Relaxed structures: Pnma Nb2C(201) on P6/mmm TaB2(10-11)

2 cells of Nb2C(201) on 7 of TaB2(10-11), with [010] along [1-10-1]; the film is strained by +1.8% and −1.3% in the plane and −0.1% along its normal. The learned potential PET-MAD placed the film on the substrate, for up to three pairs of terminations. DFT then relaxed up to 6 Å on each side of the interface, with the rest of the substrate held and the rest of the film rigid, and the same atoms of each slab alone.

The interface (84 B, 32 C, 64 Nb and 42 Ta atoms), relaxed in r2SCAN+rVV10:
222
Lattice="-4.623 -4.2523 0 7.7049 -12.757 0 0 0 40.32" pbc="T T F"
B 3.084 -15.171 7.211
B 1.543 -10.919 7.211
B 4.625 -10.919 7.211
B -3.08 -6.666 7.211
B 0.002 -6.666 7.211
B 3.084 -6.666 7.211
B -1.539 -2.414 7.211
B 4.624 -14.518 7.486
B 0.001 -10.266 7.486
B 3.083 -10.266 7.486
B 6.165 -10.266 7.486
B -1.54 -6.013 7.486
B 1.542 -6.013 7.486
B 0.001 -1.761 7.486
Ta 3.083 -12.699 7.617
Ta 6.165 -12.699 7.617
Ta -1.54 -8.447 7.617
Ta 1.542 -8.447 7.617
Ta 4.624 -8.447 7.617
Ta -3.081 -4.194 7.617
Ta 0.001 -4.194 7.617
B 1.542 -13.423 9.252
B 4.624 -13.423 9.252
B 0.001 -9.17 9.252
B 3.083 -9.17 9.252
B -1.54 -4.918 9.252
B 1.542 -4.918 9.252
B 0.001 -0.666 9.252
Ta 3.083 -15.238 9.607
Ta 1.542 -10.986 9.607
Ta 4.625 -10.986 9.607
Ta -3.081 -6.734 9.607
Ta 0.002 -6.734 9.607
Ta 3.084 -6.734 9.607
Ta -1.54 -2.481 9.607
B 3.082 -12.832 9.931
B 6.164 -12.832 9.931
B -1.541 -8.58 9.931
B 1.541 -8.58 9.931
B 4.623 -8.58 9.931
B -3.082 -4.327 9.931
B 0 -4.327 9.931
B 0 -11.684 11.322
B 3.082 -11.684 11.322
B 6.164 -11.684 11.322
B -1.541 -7.432 11.322
B 1.541 -7.432 11.322
B -3.082 -3.18 11.322
B 0 -3.18 11.322
Ta 1.541 -13.528 11.664
Ta 4.623 -13.528 11.664
Ta 0 -9.275 11.664
Ta 3.082 -9.275 11.664
Ta -1.541 -5.023 11.664
Ta 1.541 -5.023 11.664
Ta 0 -0.771 11.664
B 3.082 -15.377 12.013
B 1.541 -11.125 12.013
B 4.623 -11.125 12.013
B 0 -6.873 12.013
B 3.082 -6.873 12.013
B -1.541 -2.62 12.013
B 1.541 -2.62 12.013
B 3.082 -14.261 13.398
B 1.541 -10.008 13.398
B 4.623 -10.008 13.398
B -3.082 -5.756 13.398
B 0 -5.756 13.398
B 3.082 -5.756 13.398
B -1.541 -1.504 13.398
Ta -0.003 -11.848 13.729
Ta 3.095 -11.845 13.72
Ta 6.17 -11.838 13.741
Ta -1.544 -7.598 13.727
Ta 1.538 -7.589 13.735
Ta -3.084 -3.343 13.735
Ta 0.001 -3.34 13.736
B 1.556 -13.697 14.093
B 4.63 -13.693 14.096
B -0.005 -9.439 14.091
B 3.085 -9.437 14.087
B -1.54 -5.194 14.094
B 1.539 -5.194 14.087
B -0.012 -0.944 14.11
B 1.56 -12.531 15.419
B 3.075 -16.809 15.496
B 4.639 -12.561 15.484
B -0.007 -8.313 15.478
B 3.077 -8.296 15.478
B -1.563 -4.05 15.469
B 1.534 -4.064 15.467
Ta 3.107 -14.412 15.829
Ta 1.565 -10.137 15.791
Ta 4.635 -10.133 15.805
Ta -3.091 -5.91 15.799
Ta -0.024 -5.913 15.818
Ta 3.072 -5.91 15.803
Ta -1.559 -1.671 15.847
B -1.552 -7.735 16.145
B 3.125 -11.966 16.159
B 6.163 -12.001 16.201
B 1.529 -7.759 16.209
B 4.625 -7.727 16.163
B -3.105 -3.468 16.205
B -0.005 -3.511 16.165
B -0.024 -10.861 17.581
B 3.094 -10.808 17.577
B 6.181 -10.847 17.591
B -1.535 -6.592 17.59
B -0.003 -2.383 17.562
Ta 1.597 -12.665 17.686
B 1.504 -6.627 17.72
Ta -0.068 -8.442 17.839
Ta -1.563 -4.166 17.814
Ta 1.577 -4.232 17.825
B 4.569 -15.103 17.891
Ta 7.69 -12.74 17.856
Ta 3.06 -8.421 17.931
Ta 4.644 -12.645 17.953
B 3.046 -6.024 18.139
B 4.68 -10.202 18.185
B -3.107 -6.079 18.191
B -0.002 -6.037 18.293
B -1.509 -1.833 18.353
B 2.954 -14.583 18.576
B 1.19 -10.393 18.726
Nb 3.187 -10.759 19.909
Nb -1.664 -5.944 19.934
Nb 0.211 -2.92 19.881
Nb 0.741 -12.882 20.125
C 2.451 -14.354 20.201
C 4.618 -12.279 20.195
C 3.198 -8.48 20.194
C 0.963 -10.652 20.307
Nb 3.422 -6.329 20.393
Nb 3.815 -15.882 20.508
Nb 1.111 -8.499 20.52
Nb 6.081 -13.691 20.566
Nb 5.703 -11.039 21.698
Nb -1.696 -7.927 21.744
Nb 0.657 -5.761 21.719
Nb 3.376 -13.154 21.774
C 4.859 -14.71 22.039
C 7.203 -12.576 22.027
C 0.763 -3.611 22.007
C -1.524 -5.733 22.109
Nb 3.693 -8.942 22.342
Nb 1.376 -11.044 22.372
Nb -3.672 -5.718 22.38
Nb -1.369 -3.595 22.372
Nb 0.891 -8.293 23.483
Nb 3.203 -6.167 23.468
Nb 3.585 -15.655 23.57
Nb 5.913 -13.526 23.573
C 1.032 -6.146 23.83
C 0.088 -11.992 23.86
C 2.414 -9.859 23.866
C -1.279 -8.28 23.857
Nb 1.572 -13.558 24.218
Nb 3.887 -11.427 24.228
Nb -1.123 -6.141 24.187
Nb 1.17 -4 24.185
Nb 1.105 -10.77 25.358
Nb 3.417 -8.644 25.358
Nb -1.612 -3.329 25.388
Nb 0.699 -1.203 25.388
C 3.942 -16.062 25.745
C 6.253 -13.936 25.745
C 2.588 -12.329 25.738
C 4.9 -10.203 25.738
Nb -0.878 -8.689 25.999
Nb 1.433 -6.563 25.999
Nb 4.092 -13.918 26.104
Nb 6.404 -11.791 26.104
Nb -1.364 -5.889 27.15
Nb 0.948 -3.762 27.15
Nb 1.3 -13.242 27.254
Nb 3.611 -11.115 27.254
C 0.144 -7.473 27.516
C -3.522 -5.87 27.51
C 2.456 -5.347 27.516
C -1.21 -3.744 27.51
Nb 1.627 -9.035 27.895
Nb 3.939 -6.909 27.895
Nb -3.366 -3.721 27.867
Nb -1.055 -1.595 27.867
Nb -1.161 -8.36 29.016
Nb 1.151 -6.234 29.016
Nb 3.824 -13.689 29.078
Nb 6.135 -11.563 29.078
C 1.671 -13.672 29.443
C 3.983 -11.546 29.443
C 0.316 -9.932 29.367
C 2.627 -7.806 29.367
Nb -3.157 -6.259 29.659
Nb -0.845 -4.133 29.659
Nb 1.808 -11.512 29.784
Nb 4.119 -9.386 29.784
Nb 1.336 -8.72 30.878
Nb 3.648 -6.594 30.878
Nb -3.627 -3.494 30.877
Nb -1.316 -1.368 30.877
C 4.187 -14.076 31.15
C 6.498 -11.95 31.15
C -2.1 -5.072 31.197
C 0.211 -2.946 31.197
Nb -0.625 -6.662 31.501
Nb 1.686 -4.536 31.501
Nb 2.03 -14.067 31.561
Nb 4.342 -11.941 31.561
Nb -3.343 -6.023 32.614
Nb -1.031 -3.897 32.614
Nb 1.526 -11.25 32.654
Nb 3.837 -9.124 32.654
C -1.914 -7.594 32.904
C 0.398 -5.468 32.904
Nb 4.553 -14.714 33.126
Nb 6.865 -12.588 33.126
C 1.744 -9.182 33.123
C 4.056 -7.055 33.123
Nb -0.452 -9.127 33.205
Nb 1.86 -7.001 33.205

The strained slab of Pnma Nb2C(201) alone (32 C and 64 Nb atoms), relaxed in r2SCAN+rVV10:
96
Lattice="-4.623 -4.2523 0 7.7049 -12.757 0 0 0 26.88" pbc="T T F"
Nb 0.872 -12.827 6.758
Nb 3.183 -10.7 6.757
C 0.984 -10.653 6.895
C 3.295 -8.527 6.896
Nb -1.957 -5.497 6.879
Nb 0.346 -3.375 6.88
C 2.322 -14.341 7.112
C 4.633 -12.215 7.112
Nb 3.783 -15.886 7.42
Nb 6.094 -13.759 7.42
Nb 1.184 -8.566 7.377
Nb 3.496 -6.44 7.377
Nb 3.362 -13.156 8.51
Nb 5.673 -11.03 8.51
Nb -1.683 -7.867 8.502
Nb 0.628 -5.741 8.502
C 4.844 -14.724 8.859
C 7.156 -12.598 8.859
C -1.518 -5.73 8.916
C 0.793 -3.604 8.915
Nb 1.4 -11.107 9.143
Nb 3.711 -8.981 9.143
Nb -3.676 -5.691 9.232
Nb -1.364 -3.564 9.233
Nb 0.91 -8.311 10.244
Nb 3.222 -6.184 10.244
Nb 3.559 -15.659 10.394
Nb 5.871 -13.532 10.394
C -1.261 -8.291 10.633
C 1.05 -6.165 10.634
C 0.105 -12.015 10.664
C 2.417 -9.889 10.664
Nb -1.114 -6.144 10.994
Nb 1.198 -4.018 10.994
Nb 1.573 -13.572 11.056
Nb 3.885 -11.446 11.056
Nb 1.102 -10.783 12.172
Nb 3.414 -8.657 12.172
Nb -1.615 -3.342 12.202
Nb 0.696 -1.216 12.202
C 3.939 -16.075 12.559
C 6.25 -13.949 12.559
C 2.585 -12.343 12.553
C 4.897 -10.217 12.553
Nb -0.881 -8.702 12.813
Nb 1.43 -6.576 12.813
Nb 4.089 -13.931 12.918
Nb 6.401 -11.805 12.918
Nb -1.367 -5.902 13.964
Nb 0.945 -3.776 13.964
Nb 1.296 -13.255 14.069
Nb 3.608 -11.129 14.069
C 0.141 -7.486 14.331
C -3.525 -5.883 14.324
C 2.453 -5.36 14.331
C -1.214 -3.757 14.324
Nb 1.624 -9.049 14.709
Nb 3.936 -6.923 14.709
Nb -3.369 -3.734 14.681
Nb -1.058 -1.608 14.681
Nb -1.164 -8.373 15.83
Nb 1.147 -6.247 15.83
Nb 3.821 -13.703 15.892
Nb 6.132 -11.576 15.892
C 0.313 -9.945 16.181
C 2.624 -7.819 16.181
C 1.668 -13.685 16.257
C 3.98 -11.559 16.257
Nb -3.16 -6.272 16.473
Nb -0.848 -4.146 16.473
Nb 1.805 -11.525 16.598
Nb 4.116 -9.399 16.598
Nb 1.333 -8.733 17.692
Nb 3.645 -6.607 17.692
Nb -3.63 -3.507 17.691
Nb -1.319 -1.381 17.691
C 4.184 -14.089 17.964
C 6.495 -11.963 17.964
C -2.103 -5.085 18.011
C 0.208 -2.959 18.011
Nb -0.628 -6.676 18.315
Nb 1.683 -4.55 18.315
Nb 2.027 -14.08 18.375
Nb 4.339 -11.954 18.375
Nb -3.346 -6.036 19.428
Nb -1.035 -3.91 19.428
Nb 1.523 -11.264 19.468
Nb 3.834 -9.137 19.468
C -1.917 -7.607 19.718
C 0.395 -5.481 19.718
Nb 4.55 -14.727 19.94
Nb 6.862 -12.601 19.94
C 1.741 -9.195 19.937
C 4.052 -7.069 19.937
Nb -0.455 -9.141 20.019
Nb 1.857 -7.014 20.019

The interface (84 B, 32 C, 64 Nb and 42 Ta atoms), relaxed in r2SCAN+rVV10:
222
Lattice="-4.623 -4.2523 0 7.7049 -12.757 0 0 0 40.32" pbc="T T F"
B 3.084 -15.171 7.203
B 1.543 -10.919 7.203
B 4.625 -10.919 7.203
B -3.08 -6.666 7.203
B 0.002 -6.666 7.203
B 3.084 -6.666 7.203
B -1.539 -2.414 7.203
B 4.624 -14.518 7.479
B 0.001 -10.266 7.479
B 3.083 -10.266 7.479
B 6.165 -10.266 7.479
B -1.54 -6.013 7.479
B 1.542 -6.013 7.479
B 0.001 -1.761 7.479
Ta 3.083 -12.699 7.609
Ta 6.165 -12.699 7.609
Ta -1.54 -8.447 7.609
Ta 1.542 -8.447 7.609
Ta 4.624 -8.447 7.609
Ta -3.081 -4.194 7.609
Ta 0.001 -4.194 7.609
B 1.542 -13.423 9.245
B 4.624 -13.423 9.245
B 0.001 -9.17 9.245
B 3.083 -9.17 9.245
B -1.54 -4.918 9.245
B 1.542 -4.918 9.245
B 0.001 -0.666 9.245
Ta 3.083 -15.238 9.6
Ta 1.542 -10.986 9.6
Ta 4.625 -10.986 9.6
Ta -3.081 -6.734 9.6
Ta 0.002 -6.734 9.6
Ta 3.084 -6.734 9.6
Ta -1.54 -2.481 9.6
B 3.082 -12.832 9.924
B 6.164 -12.832 9.924
B -1.541 -8.58 9.924
B 1.541 -8.58 9.924
B 4.623 -8.58 9.924
B -3.082 -4.327 9.924
B 0 -4.327 9.924
B 0 -11.684 11.315
B 3.082 -11.684 11.315
B 6.164 -11.684 11.315
B -1.541 -7.432 11.315
B 1.541 -7.432 11.315
B -3.082 -3.18 11.315
B 0 -3.18 11.315
Ta 1.541 -13.528 11.657
Ta 4.623 -13.528 11.657
Ta 0 -9.275 11.657
Ta 3.082 -9.275 11.657
Ta -1.541 -5.023 11.657
Ta 1.541 -5.023 11.657
Ta 0 -0.771 11.657
B 3.082 -15.377 12.006
B 1.541 -11.125 12.006
B 4.623 -11.125 12.006
B 0 -6.873 12.006
B 3.082 -6.873 12.006
B -1.541 -2.62 12.006
B 1.541 -2.62 12.006
B 3.082 -14.261 13.391
B 1.541 -10.008 13.391
B 4.623 -10.008 13.391
B -3.082 -5.756 13.391
B 0 -5.756 13.391
B 3.082 -5.756 13.391
B -1.541 -1.504 13.391
Ta 6.17 -11.854 13.726
Ta -0.005 -11.843 13.725
Ta 3.085 -11.842 13.72
Ta -1.539 -7.593 13.737
Ta 1.546 -7.582 13.735
Ta -3.083 -3.347 13.723
Ta 0 -3.344 13.737
B 1.554 -13.699 14.08
B 4.628 -13.701 14.088
B -0.002 -9.434 14.089
B 3.077 -9.44 14.095
B -1.546 -5.192 14.099
B 1.546 -5.185 14.096
B -0.007 -0.945 14.096
B 1.528 -12.532 15.42
B 3.084 -16.805 15.488
B 4.637 -12.568 15.48
B 0.002 -8.297 15.479
B 3.073 -8.291 15.477
B -1.551 -4.04 15.488
B 1.539 -4.032 15.461
Ta 3.069 -14.389 15.805
Ta 1.533 -10.136 15.799
Ta 4.626 -10.138 15.773
Ta -3.088 -5.893 15.847
Ta 0.003 -5.884 15.804
Ta 3.084 -5.895 15.835
Ta -1.541 -1.656 15.802
B 3.093 -11.993 16.127
B 6.183 -11.973 16.158
B -1.52 -7.72 16.183
B 1.533 -7.737 16.198
B 4.591 -7.706 16.174
B -3.098 -3.476 16.164
B 0.001 -3.464 16.198
B 3.083 -10.876 17.517
B 1.522 -6.61 17.593
B -1.548 -6.547 17.595
Ta 1.53 -12.615 17.719
B -0.054 -10.821 17.735
B 6.2 -10.834 17.668
Ta 4.668 -12.767 17.823
Ta 1.601 -4.199 17.787
B -0.018 -2.351 17.767
Ta 3.061 -16.88 17.874
Ta 3.093 -8.494 17.879
Ta 0.008 -8.385 17.936
Ta -1.588 -4.128 17.853
B 4.617 -10.355 18.102
B -1.585 -1.727 18.124
B 1.542 -10.273 18.2
B 0.005 -5.926 18.222
B -3.113 -5.973 18.349
B 3.059 -14.453 18.376
B 2.961 -6.105 18.509
B 4.606 -15.074 18.888
Nb 3.315 -11.437 19.878
Nb 5.64 -9.596 20.024
Nb -1.504 -6.549 19.95
C 2.33 -5.653 20.045
C 1.212 -11.687 20.25
C -0.079 -8.049 20.194
Nb 0.475 -4.384 20.156
C 3.492 -9.324 20.3
Nb -3.255 -4.28 20.416
Nb -1.136 -2.045 20.365
Nb 1.384 -9.493 20.523
Nb 3.715 -7.284 20.557
Nb 3.761 -14.222 21.395
Nb 6.023 -12.104 21.543
Nb -1.39 -8.85 21.74
Nb 1.006 -6.771 21.653
C 3.847 -12.072 21.941
C -2.41 -2.968 21.947
C -0.101 -0.846 21.882
C 1.574 -14.203 22.051
Nb 1.707 -12.072 22.354
Nb 3.977 -9.92 22.387
Nb -0.997 -4.56 22.399
Nb 1.302 -2.424 22.375
Nb -3.759 -3.866 23.43
Nb -1.448 -1.725 23.437
Nb 1.198 -9.241 23.531
Nb 3.517 -7.104 23.528
C -0.958 -9.225 23.887
C 1.354 -7.093 23.858
C -2.322 -5.466 23.878
C -0.002 -3.323 23.881
Nb 1.95 -14.621 24.122
Nb 4.252 -12.482 24.106
Nb -0.8 -7.074 24.195
Nb 1.505 -4.951 24.211
Nb 1.444 -11.797 25.278
Nb 3.755 -9.671 25.278
Nb -1.287 -4.267 25.382
Nb 1.025 -2.141 25.382
C 2.952 -13.382 25.644
C 5.263 -11.256 25.644
C 1.597 -9.652 25.638
C 3.908 -7.526 25.638
Nb 4.434 -14.944 26.022
Nb 6.746 -12.818 26.022
Nb -0.559 -9.629 25.994
Nb 1.753 -7.503 25.994
Nb 1.653 -14.28 27.158
Nb 3.965 -12.154 27.158
Nb -1.064 -6.839 27.188
Nb 1.247 -4.713 27.188
C 3.136 -15.84 27.538
C 5.448 -13.714 27.538
C -0.904 -4.689 27.545
C 1.407 -2.563 27.545
Nb 1.981 -10.073 27.799
Nb 4.293 -7.947 27.799
Nb -3.065 -4.671 27.904
Nb -0.754 -2.545 27.904
Nb -0.819 -9.4 28.947
Nb 1.492 -7.274 28.947
Nb 4.163 -14.638 29.062
Nb 6.474 -12.512 29.062
C 0.688 -10.989 29.3
C 3 -8.863 29.3
C -0.677 -7.245 29.286
C 1.634 -5.119 29.286
Nb 2.163 -12.577 29.722
Nb 4.475 -10.451 29.722
Nb -0.516 -5.108 29.666
Nb 1.796 -2.982 29.666
Nb 1.691 -9.752 30.829
Nb 4.002 -7.626 30.829
Nb -3.317 -4.454 30.835
Nb -1.005 -2.328 30.835
C 4.548 -15.078 31.195
C 6.859 -12.952 31.195
C 3.156 -11.329 31.223
C 5.468 -9.203 31.223
Nb -0.286 -7.668 31.43
Nb 2.026 -5.542 31.43
Nb 2.369 -15.041 31.598
Nb 4.68 -12.914 31.598
Nb 1.817 -12.19 32.642
Nb 4.129 -10.064 32.642
Nb -0.72 -4.941 32.634
Nb 1.591 -2.815 32.634
C -1.52 -8.649 32.828
C 0.792 -6.523 32.828
C -2.854 -4.948 33.021
C -0.543 -2.822 33.021
Nb -0.133 -10.135 33.107
Nb 2.178 -8.008 33.107
Nb -2.709 -2.789 33.195
Nb -0.398 -0.663 33.195

The strained slab of Pnma Nb2C(201) alone (32 C and 64 Nb atoms), relaxed in r2SCAN+rVV10:
96
Lattice="-4.623 -4.2523 0 7.7049 -12.757 0 0 0 26.88" pbc="T T F"
Nb 1.103 -13.726 6.83
Nb 3.414 -11.599 6.83
Nb -1.474 -6.348 6.844
Nb 0.837 -4.222 6.844
C 1.246 -11.564 7.026
C 3.557 -9.438 7.026
C -0.105 -7.824 7.154
C 2.206 -5.698 7.154
Nb -3.481 -4.265 7.337
Nb -1.169 -2.139 7.337
Nb 1.406 -9.424 7.425
Nb 3.717 -7.298 7.425
Nb 3.696 -14.193 8.414
Nb 6.008 -12.066 8.414
Nb -1.345 -8.8 8.559
Nb 0.967 -6.674 8.559
C 1.512 -14.155 8.841
C 3.823 -12.029 8.841
C -2.496 -3.016 8.761
C -0.185 -0.89 8.761
Nb 1.657 -12.009 9.213
Nb 3.969 -9.883 9.213
Nb -1.024 -4.588 9.187
Nb 1.288 -2.462 9.187
Nb -3.795 -3.913 10.293
Nb -1.484 -1.787 10.293
Nb 1.186 -9.228 10.373
Nb 3.497 -7.101 10.373
C -0.974 -9.208 10.734
C 1.338 -7.082 10.734
C -2.329 -5.478 10.715
C -0.018 -3.352 10.715
Nb 1.907 -14.586 10.963
Nb 4.218 -12.46 10.963
Nb -0.822 -7.066 11.078
Nb 1.489 -4.94 11.078
Nb 1.421 -11.796 12.129
Nb 3.732 -9.67 12.129
Nb -1.309 -4.266 12.233
Nb 1.002 -2.139 12.233
C 2.929 -13.38 12.495
C 5.24 -11.254 12.495
C 1.574 -9.651 12.489
C 3.885 -7.525 12.489
Nb -0.582 -9.628 12.845
Nb 1.73 -7.502 12.845
Nb 4.412 -14.943 12.873
Nb 6.723 -12.816 12.873
Nb 1.631 -14.279 14.009
Nb 3.942 -12.153 14.009
Nb -1.087 -6.838 14.039
Nb 1.224 -4.712 14.039
C 3.113 -15.839 14.389
C 5.425 -13.712 14.389
C -0.927 -4.688 14.396
C 1.385 -2.562 14.396
Nb 1.958 -10.072 14.65
Nb 4.27 -7.946 14.65
Nb -3.088 -4.67 14.755
Nb -0.776 -2.544 14.755
Nb -0.842 -9.399 15.798
Nb 1.469 -7.273 15.798
Nb 4.14 -14.636 15.913
Nb 6.451 -12.51 15.913
C -0.7 -7.243 16.137
C 1.611 -5.117 16.137
C 0.666 -10.988 16.151
C 2.977 -8.862 16.151
Nb -0.538 -5.107 16.517
Nb 1.773 -2.981 16.517
Nb 2.14 -12.575 16.573
Nb 4.452 -10.449 16.573
Nb 1.668 -9.751 17.68
Nb 3.979 -7.625 17.68
Nb -3.34 -4.452 17.686
Nb -1.028 -2.326 17.686
C 4.525 -15.076 18.046
C 6.837 -12.95 18.046
C 3.134 -11.328 18.073
C 5.445 -9.201 18.073
Nb -0.309 -7.667 18.281
Nb 2.003 -5.541 18.281
Nb 2.346 -15.039 18.449
Nb 4.657 -12.913 18.449
Nb 1.794 -12.189 19.493
Nb 4.106 -10.063 19.493
Nb -0.743 -4.94 19.485
Nb 1.569 -2.814 19.485
C -1.543 -8.647 19.678
C 0.769 -6.521 19.678
C -2.877 -4.947 19.872
C -0.566 -2.821 19.872
Nb -0.156 -10.133 19.958
Nb 2.155 -8.007 19.958
Nb -2.732 -2.788 20.046
Nb -0.42 -0.661 20.046

The interface (84 B, 32 C, 64 Nb and 42 Ta atoms), relaxed in r2SCAN+rVV10:
222
Lattice="-4.623 -4.2523 0 7.7049 -12.757 0 0 0 40.96" pbc="T T F"
B 3.084 -15.171 6.689
B 1.543 -10.919 6.689
B 4.625 -10.919 6.689
B -3.08 -6.666 6.689
B 0.002 -6.666 6.689
B 3.084 -6.666 6.689
B -1.539 -2.414 6.689
B 4.624 -14.518 6.964
B 0.001 -10.266 6.964
B 3.083 -10.266 6.964
B 6.165 -10.266 6.964
B -1.54 -6.013 6.964
B 1.542 -6.013 6.964
B 0.001 -1.761 6.964
Ta 3.083 -12.699 7.095
Ta 6.165 -12.699 7.095
Ta -1.54 -8.447 7.095
Ta 1.542 -8.447 7.095
Ta 4.624 -8.447 7.095
Ta -3.081 -4.194 7.095
Ta 0.001 -4.194 7.095
B 1.542 -13.423 8.73
B 4.624 -13.423 8.73
B 0.001 -9.17 8.73
B 3.083 -9.17 8.73
B -1.54 -4.918 8.73
B 1.542 -4.918 8.73
B 0.001 -0.666 8.73
Ta 3.083 -15.238 9.085
Ta 1.542 -10.986 9.085
Ta 4.625 -10.986 9.085
Ta -3.081 -6.734 9.085
Ta 0.002 -6.734 9.085
Ta 3.084 -6.734 9.085
Ta -1.54 -2.481 9.085
B 3.082 -12.832 9.409
B 6.164 -12.832 9.409
B -1.541 -8.58 9.409
B 1.541 -8.58 9.409
B 4.623 -8.58 9.409
B -3.082 -4.327 9.409
B 0 -4.327 9.409
B 0 -11.684 10.8
B 3.082 -11.684 10.8
B 6.164 -11.684 10.8
B -1.541 -7.432 10.8
B 1.541 -7.432 10.8
B -3.082 -3.18 10.8
B 0 -3.18 10.8
Ta 1.541 -13.528 11.142
Ta 4.623 -13.528 11.142
Ta 0 -9.275 11.142
Ta 3.082 -9.275 11.142
Ta -1.541 -5.023 11.142
Ta 1.541 -5.023 11.142
Ta 0 -0.771 11.142
B 3.082 -15.377 11.491
B 1.541 -11.125 11.491
B 4.623 -11.125 11.491
B 0 -6.873 11.491
B 3.082 -6.873 11.491
B -1.541 -2.62 11.491
B 1.541 -2.62 11.491
B 3.082 -14.261 12.876
B 1.541 -10.008 12.876
B 4.623 -10.008 12.876
B -3.082 -5.756 12.876
B 0 -5.756 12.876
B 3.082 -5.756 12.876
B -1.541 -1.504 12.876
Ta 0.018 -11.858 13.203
Ta 3.088 -11.862 13.226
Ta 6.164 -11.866 13.241
Ta -1.553 -7.581 13.186
Ta 1.547 -7.587 13.174
Ta -0.011 -3.323 13.23
Ta -3.085 -3.346 13.252
B 0.014 -9.44 13.527
B 1.521 -5.169 13.547
B 1.551 -13.711 13.59
B 4.625 -13.709 13.61
B 3.099 -9.457 13.56
B -1.555 -5.167 13.581
B -0.006 -0.937 13.611
B -0.013 -8.271 14.835
B 3.107 -8.312 14.904
B 1.516 -4.023 14.937
B 3.078 -16.8 15.048
B 1.567 -12.582 15.006
B 4.625 -12.556 15.018
B -1.559 -4.029 15.032
Ta 3.072 -5.896 15.171
Ta 3.092 -14.408 15.331
Ta 1.56 -10.162 15.28
Ta 4.634 -10.171 15.305
Ta -3.079 -5.86 15.329
Ta -0.027 -5.856 15.291
Ta -1.545 -1.636 15.373
B 1.544 -7.754 15.533
B -1.567 -7.678 15.557
B 4.658 -7.735 15.615
B 3.084 -11.976 15.704
B 6.165 -11.972 15.719
B -0.024 -3.463 15.714
B -3.077 -3.477 15.772
B 1.514 -6.634 16.899
B 0.012 -10.805 16.98
Ta -0.051 -8.409 17.057
B -1.536 -6.585 17.136
Ta 3.163 -8.468 17.242
B 0.015 -2.355 17.228
Ta 1.587 -4.173 17.252
Ta 3.061 -16.932 17.45
B 4.62 -15.11 17.388
Ta 1.526 -12.664 17.377
Ta 4.61 -12.683 17.364
B 3.071 -10.847 17.372
B 3.012 -6.055 17.411
B 6.16 -10.852 17.485
Ta -1.517 -4.2 17.562
B 3.082 -14.475 17.801
B 4.612 -10.238 17.773
B 0.085 -6.083 17.819
B -3.072 -6.036 17.789
B 1.509 -10.188 17.861
B -1.522 -1.778 17.851
Nb 1.464 -7.548 19.134
Nb -0.485 -10.145 19.178
Nb -1.427 -6.893 19.591
Nb 0.862 -4.782 19.946
C -1.308 -4.656 20
C 1.034 -2.618 20.246
Nb -3.382 -4.782 20.306
Nb -1.096 -2.518 20.262
C 0.101 -8.461 20.478
C 2.418 -6.314 20.51
Nb 1.704 -10.081 20.698
Nb 3.949 -8.037 20.737
Nb 6.147 -12.582 21.747
Nb 3.838 -14.721 21.753
C 6.304 -10.447 21.942
Nb -1.161 -9.356 21.894
Nb 1.139 -7.28 21.937
C 3.999 -12.58 21.96
C 0.339 -10.985 22.145
C 2.632 -8.857 22.233
Nb -0.882 -5.113 22.302
Nb 1.88 -12.601 22.419
Nb 4.185 -10.483 22.437
Nb 1.447 -2.978 22.355
Nb -3.645 -4.496 23.482
Nb -1.326 -2.37 23.462
Nb 1.348 -9.796 23.655
Nb 3.681 -7.636 23.652
C 4.217 -15.111 23.861
C 6.523 -12.985 23.855
C -2.126 -6.05 23.873
C 0.165 -3.944 23.866
Nb 2.053 -15.093 24.218
Nb 4.363 -12.973 24.219
Nb -0.679 -7.607 24.283
Nb 1.63 -5.484 24.282
Nb 1.551 -12.29 25.431
Nb 3.862 -10.164 25.431
Nb -1.125 -4.848 25.401
Nb 1.187 -2.722 25.401
C 1.711 -10.14 25.788
C -1.953 -8.534 25.781
C 4.023 -8.014 25.788
C 0.358 -6.407 25.781
Nb 4.596 -15.524 26.042
Nb 6.908 -13.398 26.042
Nb -0.45 -10.122 26.147
Nb 1.862 -7.996 26.147
Nb 1.799 -14.85 27.193
Nb 4.111 -12.724 27.193
Nb -0.931 -7.32 27.297
Nb 1.381 -5.194 27.297
C 3.307 -16.434 27.559
C 5.619 -14.308 27.559
C 1.952 -12.705 27.553
C 4.264 -10.579 27.553
Nb 2.108 -10.556 27.91
Nb 4.42 -8.43 27.91
Nb -2.915 -5.24 27.937
Nb -0.603 -3.114 27.937
Nb 4.318 -15.199 29.052
Nb 6.63 -13.073 29.052
Nb -0.699 -9.896 29.075
Nb 1.612 -7.77 29.075
C -0.544 -7.756 29.445
C 1.768 -5.63 29.445
C -1.915 -4.011 29.415
C 0.397 -1.885 29.415
Nb 2.31 -13.09 29.709
Nb 4.622 -10.964 29.709
Nb -0.414 -5.592 29.803
Nb 1.898 -3.466 29.803
Nb 1.811 -10.287 30.94
Nb 4.122 -8.161 30.94
Nb -3.2 -4.935 30.92
Nb -0.888 -2.809 30.92
C 3.353 -11.9 31.221
C 5.665 -9.773 31.221
C -0.314 -10.307 31.31
C 1.997 -8.181 31.31
Nb 2.527 -15.621 31.538
Nb 4.838 -13.495 31.538
Nb -0.162 -8.164 31.511
Nb 2.149 -6.038 31.511
Nb 2.146 -12.895 32.689
Nb 4.457 -10.769 32.689
Nb -0.688 -5.356 32.67
Nb 1.624 -3.23 32.67
C 3.578 -14.437 33.013
C 5.889 -12.311 33.013
C -2.746 -5.449 33.14
C -0.434 -3.323 33.14
Nb -2.642 -3.251 33.325
Nb -0.331 -1.125 33.325
Nb 2.31 -15.363 34.43
Nb 4.621 -13.237 34.43
